Relaxed surfaces of NbGa3 (I4/mmm)

Miller indices refer to the conventional cell with roughly a = 3.8 Å, c = 8.7 Å. A slab's termination, or an adsorbate's site, needn't be the most stable one. Unless it was free, the lattice is the bulk crystal's, which may come from another functional.

A (112) slab (12 Ga and 4 Nb atoms), relaxed in r2SCAN+rVV10:
16
Lattice="5.1014 0 0 0 5.3453 0 0 0 21.6095" pbc="T T F"
Ga 0.009 2.673 7.05
Ga 2.532 1.283 7.382
Ga 2.532 4.062 7.382
Nb 5.045 0 7.504
Ga 1.112 1.352 9.648
Nb 3.692 2.673 9.608
Ga 1.112 3.994 9.648
Ga 3.616 0 9.698
Ga 2.386 2.673 11.911
Nb 2.31 0 12.001
Ga 4.89 1.321 11.961
Ga 4.89 4.024 11.961
Nb 0.957 2.673 14.106
Ga 3.47 1.39 14.228
Ga 3.47 3.956 14.228
Ga 0.892 0 14.559

A (112) slab with H added as an adsorbate (12 Ga, 1 H and 4 Nb atoms), relaxed in r2SCAN+rVV10 with the first 8 atoms held:
17
Lattice="5.1014 0 0 0 5.3453 0 0 0 21.6095" pbc="T T F"
Ga 0.009 2.673 5.8
Ga 2.532 1.283 6.132
Ga 2.532 4.062 6.132
Nb 5.045 0 6.254
Ga 3.616 0 8.448
Ga 1.112 1.352 8.398
Nb 3.692 2.673 8.358
Ga 1.112 3.994 8.398
Ga 2.371 2.679 10.645
Ga 4.854 1.32 10.717
Ga 4.906 4.013 10.652
Nb 2.304 0.014 10.804
Nb 1.002 2.77 12.861
Ga 3.561 4.001 12.878
Ga 3.482 1.443 13.081
Ga 0.817 0.091 13.313
H 1.458 3.948 14.286

A (112) slab with H added as an adsorbate (12 Ga, 1 H and 4 Nb atoms), relaxed in r2SCAN+rVV10 with the first 8 atoms held:
17
Lattice="5.1014 0 0 0 5.3453 0 0 0 21.6095" pbc="T T F"
Ga 0.009 2.673 5.8
Ga 2.532 1.283 6.132
Ga 2.532 4.062 6.132
Nb 5.045 0 6.254
Ga 3.616 0 8.448
Ga 1.112 1.352 8.398
Nb 3.692 2.673 8.358
Ga 1.112 3.994 8.398
Ga 4.888 1.314 10.704
Ga 2.397 2.673 10.658
Ga 4.888 4.031 10.704
Nb 2.307 0 10.769
Nb 0.979 2.673 12.881
Ga 3.499 1.393 12.977
Ga 3.499 3.953 12.977
Ga 0.831 0 13.37
H 1.163 2.673 14.672
